Computed properties of Na3VTe4 (I-43m)

Na3VTe4 was derived from K3VTe4 (I-43m; itself a constructed crystal) by replacing K by Na.

Method
Our DFT code relaxed the cell in HSE06, with our DFT code's soft PAW datasets, plane waves to 420 eV, Gaussian smearing of 0.02 eV. That geometry also served for G0W0@r2SCAN (VASP).

Computing times, on virtual CPUs of a shared Intel Xeon server
Method | k-points | One run
HSE06 (our DFT code) | 4×4×4 | 2.4 min on 2 CPUs
r2SCAN (our DFT code) | 4×4×4 | 49 s on 1 CPU
r2SCAN+D3(BJ)-ATM (our DFT code) | 4×4×4 | 37 s on 1 CPU
HSE03 (VASP) | 3×3×3 | not given
G0W0@r2SCAN (VASP) | 2×2×2 | not given
evGW@r2SCAN (VASP) | 2×2×2 | not given
PBEsol+DMFT (w2dynamics) | 6×6×6 | not given
One run is the wall time to compute the 8-atom cell from scratch, at fixed geometry with those k-points, plus any analysis of its bands, orbitals and charges, which differs between methods. Semilocal runs correct the energies, forces and stresses of HSE03 (VASP) for a coarse k-mesh, and a single run's time leaves them out. DMFT's k-points and times are for primitive cells, which can have fewer atoms, and one run covers its bands and all the iterations of its loop.

The G0W0@r2SCAN gap is rough, as its basis and k-mesh aren't fully converged. Spin-orbit coupling is left out of the properties listed below, though the crystal holds Te.

Properties
Band gap (eV): HSE06 gives 0.88, G0W0@r2SCAN gives 1.11
Formation energy (eV/atom): HSE06 gives −0.676
Volume per atom (Å³): HSE06 gives 30.94
Bulk modulus (GPa): HSE06 gives 18

In HSE06 the gap is direct. evGW@r2SCAN tends to overestimate gaps. The self-consistent evGW@r2SCAN in the program VASP gives a band gap of 1.45 eV. Local-orbital LDA in the program CP2K disagrees on the band gap, giving 0.00 eV. LDA in the program GPAW disagrees on the band gap, giving 0.00 eV. Dynamical mean-field theory (PBEsol+DMFT in w2dynamics; U = 4.9 eV and J = 0.64 eV on V d; a static U of 2 eV on Te p) describes the paramagnet at 600 K. Such results depend on U and J, and some true Mott insulators stay metals. The paramagnet is a semimetal, or has a gap too narrow to survive at this temperature. It has no large unscreened d moment.

Stability
At 0 K, PBEsol in our DFT code finds no imaginary vibration at the zone centre, though the machine-learned potential PET-OMAD-S finds it unstable, with imaginary vibration in a supercell of 64 atoms (down to 25i cm⁻¹).

Structure
The crystal is cubic (I-43m). Its primitive cell in JSON:
{"lattice_angstrom": [[-3.9555, 3.9555, 3.9555], [3.9555, -3.9555, 3.9555], [3.9555, 3.9555, -3.9555]], "species": ["Na", "Na", "Na", "V", "Te", "Te", "Te", "Te"], "fractional": [[0.5, 0.5, 0.0], [0.5, 0.0, 0.5], [0.0, 0.5, 0.5], [0.0, 0.0, 0.0], [0.3644, 0.0, 0.0], [0.0, 0.3644, 0.0], [0.6356, 0.6356, 0.6356], [0.0, 0.0, 0.3644]]}